Relaxed crystal structures

K3ReO2(CN)4 (P-1), relaxed in r2SCAN+rVV10:
{"group": "P-1", "cell": {"a": 6.22, "b": 6.907, "c": 7.388, "alpha": 108.94, "beta": 109.78, "gamma": 104.1}, "sites": [["K", "1a", 0, 0, 0], ["K", "2i", 0.4575, 0.6644, 0.3035], ["Re", "1g", 0, 0.5, 0.5], ["C", "2i", 0.0987, 0.4004, 0.7481], ["C", "2i", 0.3266, 0.7977, 0.6765], ["O", "2i", 0.1666, 0.3635, 0.389], ["N", "2i", 0.1521, 0.3378, 0.879], ["N", "2i", 0.49, 0.0456, 0.2466]]}

Ba2ReO5(CN) (P4mm), relaxed in r2SCAN+rVV10:
{"group": "P4mm", "cell": {"a": 6.093, "c": 4.548}, "sites": [["Ba", "2c", 0.5, 0, 0], ["Re", "1a", 0, 0, 0.4344], ["C", "1b", 0.5, 0.5, 0.6481], ["O", "1a", 0, 0, 0.8241], ["O", "4d", 0.2043, 0.2043, 0.3314], ["N", "1b", 0.5, 0.5, 0.9071]]}

Ba2ReO5(CN) (Pm), relaxed in r2SCAN+rVV10:
{"group": "Pm", "cell": {"a": 4.311, "b": 7.123, "c": 5.64, "beta": 90.2}, "sites": [["Ba", "1a", 0, 0, 0], ["Ba", "1b", 0.3712, 0.5, 0.5101], ["Re", "1a", 0.5176, 0, 0.5008], ["C", "1b", 0.8972, 0.5, 0.0839], ["O", "1a", 0.9253, 0, 0.5004], ["O", "2c", 0.4256, 0.1766, 0.2764], ["O", "2c", 0.4287, 0.175, 0.7278], ["N", "1b", 0.8939, 0.5, 0.8763]]}

Ca2ReO5(CN) (P1), relaxed in r2SCAN+rVV10:
{"group": "P1", "cell": {"a": 5.091, "b": 5.74, "c": 5.649, "alpha": 92.63, "beta": 102.35, "gamma": 83.73}, "sites": [["Ca", "1a", 0, 0.03, 0.015], ["Ca", "1a", -0.0061, 0.5211, 0.5511], ["Re", "1a", 0.3294, -0.0158, 0.5817], ["C", "1a", 0.7381, 0.4859, 0.0945], ["N", "1a", 0.7571, 0.4664, 0.8919], ["O", "1a", 0.6841, -0.0656, 0.6316], ["O", "1a", 0.2336, 0.2125, 0.3554], ["O", "1a", 0.1675, 0.7917, 0.343], ["O", "1a", 0.2299, 0.2123, 0.7873], ["O", "1a", 0.2437, 0.7854, 0.7905]]}

Ca2ReO5(CN) (Pm), relaxed in r2SCAN+rVV10:
{"group": "Pm", "cell": {"a": 4.997, "b": 5.756, "c": 5.63, "beta": 100.43}, "sites": [["Ca", "1a", 0, 0, 0], ["Ca", "1b", 0.0107, 0.5, 0.5289], ["Re", "1a", 0.3379, 0, 0.561], ["C", "1b", 0.7496, 0.5, 0.0793], ["O", "1a", 0.6949, 0, 0.6047], ["O", "2c", 0.2115, 0.2133, 0.3277], ["O", "2c", 0.2423, 0.2126, 0.7695], ["N", "1b", 0.7694, 0.5, 0.8757]]}

La2ReO5(CN) (Pm), relaxed in r2SCAN+rVV10:
{"group": "Pm", "cell": {"a": 5.296, "b": 3.96, "c": 6.758, "beta": 95.89}, "sites": [["La", "1a", 0, 0, 0], ["La", "1b", 0.4124, 0.5, 0.5542], ["Re", "1a", 0.9181, 0, 0.4822], ["C", "1b", 0.575, 0.5, 0.9966], ["O", "1a", 0.1937, 0, 0.7065], ["O", "1a", 0.2188, 0, 0.3305], ["O", "1a", 0.6849, 0, 0.6805], ["O", "1a", 0.717, 0, 0.2449], ["O", "1b", 0.9203, 0.5, 0.493], ["N", "1b", 0.3534, 0.5, 0.0005]]}

TiReO5(CN) (Cm), relaxed in r2SCAN+rVV10:
{"group": "Cm", "cell": {"a": 9.258, "b": 7.331, "c": 3.825, "beta": 90.2}, "sites": [["Ti", "2a", 0, 0, 0], ["Re", "2a", 0.4138, 0, 0.0251], ["C", "2a", 0.6499, 0, 0.9822], ["O", "2a", 0.0145, 0, 0.4449], ["O", "2a", 0.2242, 0, 0.9651], ["O", "2a", 0.4258, 0, 0.4767], ["O", "4b", 0.4529, 0.2379, 0.9626], ["N", "2a", 0.7741, 0, 0.9672]]}
